Relaxed structures from a DFT study of C2H4 adsorbed on hydroxylated monoclinic HfO2(-111), with 2.3 terminal OH and 2.3 bridging OH per nm²

They can include metastable forms and reference structures, such as a clean host or a free molecule. Learned potentials proposed many of the starting structures, and made any amorphous part.

A slab (C2H16Hf36O78), relaxed in r2SCAN+rVV10 with the first 45 atoms held:
132
Lattice="11.8704 0 0 -4.9449 11.0328 0 0 0 32" pbc="T T F"
H 5.751 0.775 5.004
H 0.148 4.439 5
H 6.411 8.122 5.001
O 6.536 0.742 5.556
O 0.933 4.409 5.553
O 7.196 8.091 5.554
H 7.313 2.317 5.789
H 1.708 5.995 5.787
H -3.897 9.674 5.787
O 7.827 3.063 6.194
O 2.221 6.74 6.193
O -3.384 10.418 6.194
O 10.59 0.437 6.717
O 4.985 4.115 6.717
O -0.62 7.793 6.717
O 4.18 0.523 6.891
O -1.425 4.201 6.891
O 4.84 7.878 6.891
O 1.743 1.992 7.309
Hf 9.5 2.307 7.263
O 8.008 5.67 7.308
Hf 3.895 5.984 7.263
O 2.403 9.348 7.307
Hf -1.71 9.662 7.263
Hf 6.26 0.164 7.485
O 8.253 0.694 7.528
Hf 3.756 2.563 7.468
Hf 0.655 3.841 7.484
O 2.648 4.372 7.528
Hf -1.849 6.241 7.467
Hf 6.92 7.519 7.484
O -2.957 8.05 7.527
Hf 4.416 9.918 7.467
Hf 0.508 0.409 7.787
Hf 6.774 4.087 7.787
Hf 1.168 7.764 7.787
O 5.817 2.115 8.188
O 0.213 5.793 8.187
O 6.478 9.47 8.187
O -0.555 2.245 8.378
O 5.71 5.923 8.378
O 0.104 9.6 8.378
O 8.502 3.201 8.729
O 2.897 6.879 8.728
O -2.708 10.556 8.728
O 3.698 2.768 9.434
O -1.904 6.451 9.44
O 4.362 10.121 9.434
O 6.613 0.146 9.783
O 1.005 3.83 9.789
O 7.279 7.504 9.794
O 0.206 0.297 9.94
O 6.47 3.978 9.938
O 0.865 7.654 9.941
Hf 5.49 1.976 10.295
Hf -0.123 5.662 10.311
Hf 6.155 9.33 10.297
Hf -0.267 2.279 10.542
Hf 5.999 5.957 10.544
Hf 0.393 9.631 10.544
O 4.223 0.414 10.613
O -1.383 4.09 10.618
O 4.885 7.769 10.612
O 9.627 1.679 10.675
O 4.02 5.36 10.676
O -1.583 9.036 10.687
Hf 8.509 3.492 10.752
Hf 2.907 7.172 10.751
Hf -2.699 10.85 10.751
Hf 8.362 0.118 10.982
Hf 2.753 3.798 10.983
Hf -2.838 7.468 11.009
O 1.769 1.797 11.351
O 8.034 5.47 11.359
O 2.433 9.15 11.352
O 7.232 1.945 11.499
O 1.631 5.629 11.51
O -3.971 9.304 11.514
O 4.548 3.007 11.845
O 5.211 10.359 11.848
O -1.059 6.67 11.883
O -0.276 2.542 12.574
O 5.982 6.219 12.574
O 0.392 9.908 12.57
O 8.795 3.505 12.91
O 3.206 7.205 12.918
O -2.412 10.896 12.916
O 2.422 3.661 13.083
O -3.182 7.332 13.11
O 3.088 11.016 13.082
Hf 1.47 1.686 13.509
Hf 7.728 5.351 13.504
Hf 2.133 9.04 13.503
O 5.596 1.398 13.739
Hf 7.588 1.925 13.803
Hf 4.493 3.215 13.808
O -0.009 5.073 13.788
Hf 1.985 5.608 13.796
O 6.255 8.75 13.751
Hf -3.62 9.29 13.801
Hf 5.154 10.567 13.812
Hf -1.118 6.886 13.882
O 0.24 0.101 14.003
Hf -1.266 3.461 14.031
O 6.504 3.771 14.006
Hf 5.007 7.147 14.037
O 0.909 7.457 13.97
Hf -0.601 10.832 14.022
O 9.664 1.568 14.412
O 4.06 5.247 14.402
O -1.552 8.952 14.384
O 3.262 1.67 14.573
O -2.368 5.297 14.552
O 3.919 9.021 14.577
O 0.416 2.713 15.104
O 6.683 6.389 15.101
O 1.069 10.067 15.099
H 0.936 3.46 15.497
H 7.199 7.141 15.495
H 1.587 10.817 15.498
O 7.303 1.33 15.73
O 1.734 5.032 15.742
O -3.897 8.699 15.735
H 2.554 4.959 16.239
H 8.093 1.288 16.275
H -3.107 8.682 16.28
H 0.799 7.267 16.661
C -0.264 7.434 16.776
H -0.595 8.464 16.8
H -0.723 5.391 16.873
C -1.103 6.406 16.884
H -2.172 6.531 17.017

A slab (C2H16Hf36O78), relaxed in r2SCAN+rVV10 with the first 45 atoms held:
132
Lattice="11.8704 0 0 -4.9449 11.0328 0 0 0 32" pbc="T T F"
H 5.751 0.775 5.004
H 0.148 4.439 5
H 6.411 8.122 5.001
O 6.536 0.742 5.556
O 0.933 4.409 5.553
O 7.196 8.091 5.554
H 7.313 2.317 5.789
H 1.708 5.995 5.787
H -3.897 9.674 5.787
O 7.827 3.063 6.194
O 2.221 6.74 6.193
O -3.384 10.418 6.194
O 10.59 0.437 6.717
O 4.985 4.115 6.717
O -0.62 7.793 6.717
O 4.18 0.523 6.891
O -1.425 4.201 6.891
O 4.84 7.878 6.891
O 1.743 1.992 7.309
Hf 9.5 2.307 7.263
O 8.008 5.67 7.308
Hf 3.895 5.984 7.263
O 2.403 9.348 7.307
Hf -1.71 9.662 7.263
Hf 6.26 0.164 7.485
O 8.253 0.694 7.528
Hf 3.756 2.563 7.468
Hf 0.655 3.841 7.484
O 2.648 4.372 7.528
Hf -1.849 6.241 7.467
Hf 6.92 7.519 7.484
O -2.957 8.05 7.527
Hf 4.416 9.918 7.467
Hf 0.508 0.409 7.787
Hf 6.774 4.087 7.787
Hf 1.168 7.764 7.787
O 5.817 2.115 8.188
O 0.213 5.793 8.187
O 6.478 9.47 8.187
O -0.555 2.245 8.378
O 5.71 5.923 8.378
O 0.104 9.6 8.378
O 8.502 3.201 8.729
O 2.897 6.879 8.728
O -2.708 10.556 8.728
O 3.699 2.765 9.436
O -1.907 6.44 9.433
O 4.357 10.12 9.433
O 6.613 0.149 9.788
O 1.007 3.826 9.791
O 7.273 7.5 9.785
O 0.204 0.303 9.94
O 6.471 3.975 9.938
O 0.865 7.653 9.938
Hf 5.492 1.978 10.296
Hf -0.112 5.652 10.293
Hf 6.151 9.332 10.293
Hf 5.996 5.952 10.544
Hf 0.392 9.631 10.545
O 4.226 0.413 10.62
Hf -0.271 2.281 10.571
O -1.381 4.09 10.616
O 4.884 7.767 10.617
O 9.626 1.68 10.684
O 4.018 5.358 10.674
O -1.584 9.036 10.673
Hf -2.7 10.852 10.749
Hf 8.517 3.493 10.756
Hf 2.905 7.171 10.752
Hf 8.361 0.115 10.983
Hf 2.755 3.797 10.987
Hf -2.849 7.476 10.979
O 1.767 1.797 11.355
O 8.035 5.467 11.355
O 2.43 9.145 11.355
O 7.24 1.953 11.509
O 1.627 5.628 11.512
O -3.975 9.31 11.494
O 4.554 3.009 11.846
O -1.05 6.681 11.843
O 5.21 10.358 11.84
O -0.286 2.551 12.609
O 5.981 6.207 12.574
O 0.38 9.881 12.576
O 8.82 3.522 12.945
O 3.198 7.197 12.924
O -2.405 10.873 12.916
O 2.431 3.661 13.084
O -3.185 7.35 13.064
O 3.082 11.005 13.077
Hf 1.469 1.678 13.502
Hf 7.732 5.358 13.502
Hf 2.131 9.033 13.512
O 5.601 1.389 13.736
O 6.257 8.739 13.735
Hf 7.597 1.92 13.795
Hf 4.499 3.206 13.808
O -0.011 5.069 13.803
Hf 1.987 5.599 13.812
Hf -1.111 6.902 13.799
Hf -3.62 9.281 13.798
Hf 5.156 10.558 13.802
O 0.242 0.087 13.998
O 6.514 3.765 14.011
Hf 5.006 7.141 14.036
O 0.907 7.447 14.008
Hf -0.597 10.822 14.032
Hf -1.266 3.476 14.126
O 9.666 1.538 14.4
O 4.063 5.242 14.41
O -1.549 8.923 14.409
O -2.358 5.387 14.538
O 3.272 1.659 14.565
O 3.924 9.015 14.575
O 0.488 2.685 15.092
O 6.685 6.389 15.098
O 1.075 10.064 15.096
H 1.01 3.425 15.493
H 7.201 7.143 15.492
H 1.592 10.822 15.488
O 7.313 1.3 15.724
O 7.964 8.691 15.729
O 1.743 5.01 15.756
H 8.126 1.181 16.22
H 2.565 4.97 16.253
H -3.112 8.659 16.267
H 10.598 2.228 16.957
C 9.982 3.118 17.012
C -1.354 4.34 17.015
H -0.282 4.51 16.954
H 8.908 2.986 17.101
H -1.986 5.216 17.085

A slab (C2H16Hf36O78), relaxed in r2SCAN+rVV10 with the first 45 atoms held:
132
Lattice="11.8704 0 0 -4.9449 11.0328 0 0 0 32" pbc="T T F"
H 5.751 0.775 5.004
H 0.148 4.439 5
H 6.411 8.122 5.001
O 6.536 0.742 5.556
O 0.933 4.409 5.553
O 7.196 8.091 5.554
H 7.313 2.317 5.789
H 1.708 5.995 5.787
H -3.897 9.674 5.787
O 7.827 3.063 6.194
O 2.221 6.74 6.193
O -3.384 10.418 6.194
O 10.59 0.437 6.717
O 4.985 4.115 6.717
O -0.62 7.793 6.717
O 4.18 0.523 6.891
O -1.425 4.201 6.891
O 4.84 7.878 6.891
O 1.743 1.992 7.309
Hf 9.5 2.307 7.263
O 8.008 5.67 7.308
Hf 3.895 5.984 7.263
O 2.403 9.348 7.307
Hf -1.71 9.662 7.263
Hf 6.26 0.164 7.485
O 8.253 0.694 7.528
Hf 3.756 2.563 7.468
Hf 0.655 3.841 7.484
O 2.648 4.372 7.528
Hf -1.849 6.241 7.467
Hf 6.92 7.519 7.484
O -2.957 8.05 7.527
Hf 4.416 9.918 7.467
Hf 0.508 0.409 7.787
Hf 6.774 4.087 7.787
Hf 1.168 7.764 7.787
O 5.817 2.115 8.188
O 0.213 5.793 8.187
O 6.478 9.47 8.187
O -0.555 2.245 8.378
O 5.71 5.923 8.378
O 0.104 9.6 8.378
O 8.502 3.201 8.729
O 2.897 6.879 8.728
O -2.708 10.556 8.728
O 3.697 2.768 9.434
O -1.904 6.451 9.441
O 4.362 10.121 9.434
O 6.613 0.146 9.782
O 1.005 3.83 9.789
O 7.28 7.504 9.794
O 0.206 0.297 9.94
O 6.47 3.978 9.938
O 0.865 7.654 9.941
Hf 5.49 1.976 10.294
Hf -0.123 5.662 10.311
Hf 6.155 9.33 10.297
Hf -0.267 2.279 10.542
Hf 6 5.957 10.544
Hf 0.393 9.631 10.544
O 4.223 0.414 10.613
O -1.383 4.09 10.618
O 4.885 7.769 10.611
O 9.627 1.68 10.675
O 4.02 5.36 10.675
O -1.583 9.036 10.687
Hf 8.51 3.492 10.752
Hf 2.907 7.172 10.751
Hf -2.699 10.85 10.751
Hf 8.362 0.118 10.982
Hf 2.754 3.798 10.983
Hf -2.838 7.468 11.009
O 1.769 1.797 11.351
O 8.034 5.47 11.359
O 2.433 9.15 11.352
O 7.233 1.945 11.499
O 1.631 5.629 11.51
O -3.971 9.304 11.513
O 4.548 3.008 11.845
O 5.211 10.359 11.848
O -1.059 6.67 11.883
O -0.276 2.543 12.573
O 5.983 6.219 12.574
O 0.391 9.908 12.57
O 8.795 3.505 12.91
O 3.207 7.206 12.918
O -2.412 10.895 12.916
O 2.422 3.661 13.082
O -3.182 7.333 13.11
O 3.088 11.016 13.082
Hf 1.47 1.686 13.509
Hf 7.728 5.351 13.504
Hf 2.133 9.04 13.503
O 5.596 1.398 13.739
Hf 7.588 1.925 13.802
Hf 4.493 3.215 13.807
O -0.008 5.073 13.788
Hf 1.985 5.608 13.796
O 6.255 8.75 13.75
Hf -3.62 9.29 13.801
Hf 5.154 10.567 13.811
Hf -1.117 6.886 13.883
O 0.24 0.101 14.002
Hf -1.266 3.461 14.031
O 6.504 3.771 14.006
Hf 5.007 7.148 14.037
O 0.91 7.457 13.971
Hf -0.601 10.832 14.022
O 9.664 1.568 14.412
O 4.061 5.247 14.401
O -1.553 8.952 14.387
O 3.262 1.671 14.573
O -2.367 5.297 14.552
O 3.919 9.021 14.577
O 0.416 2.713 15.103
O 6.683 6.389 15.101
O 1.069 10.068 15.099
H 0.937 3.46 15.496
H 7.199 7.141 15.495
H 1.587 10.818 15.497
O 7.303 1.33 15.73
O 1.737 5.026 15.74
O -3.9 8.702 15.735
H 2.558 4.949 16.234
H 8.092 1.287 16.275
H -3.112 8.689 16.284
H 0.819 7.229 16.673
C -0.24 7.425 16.77
H -0.547 8.463 16.775
H -0.753 5.394 16.883
C -1.106 6.419 16.876
H -2.174 6.571 16.991
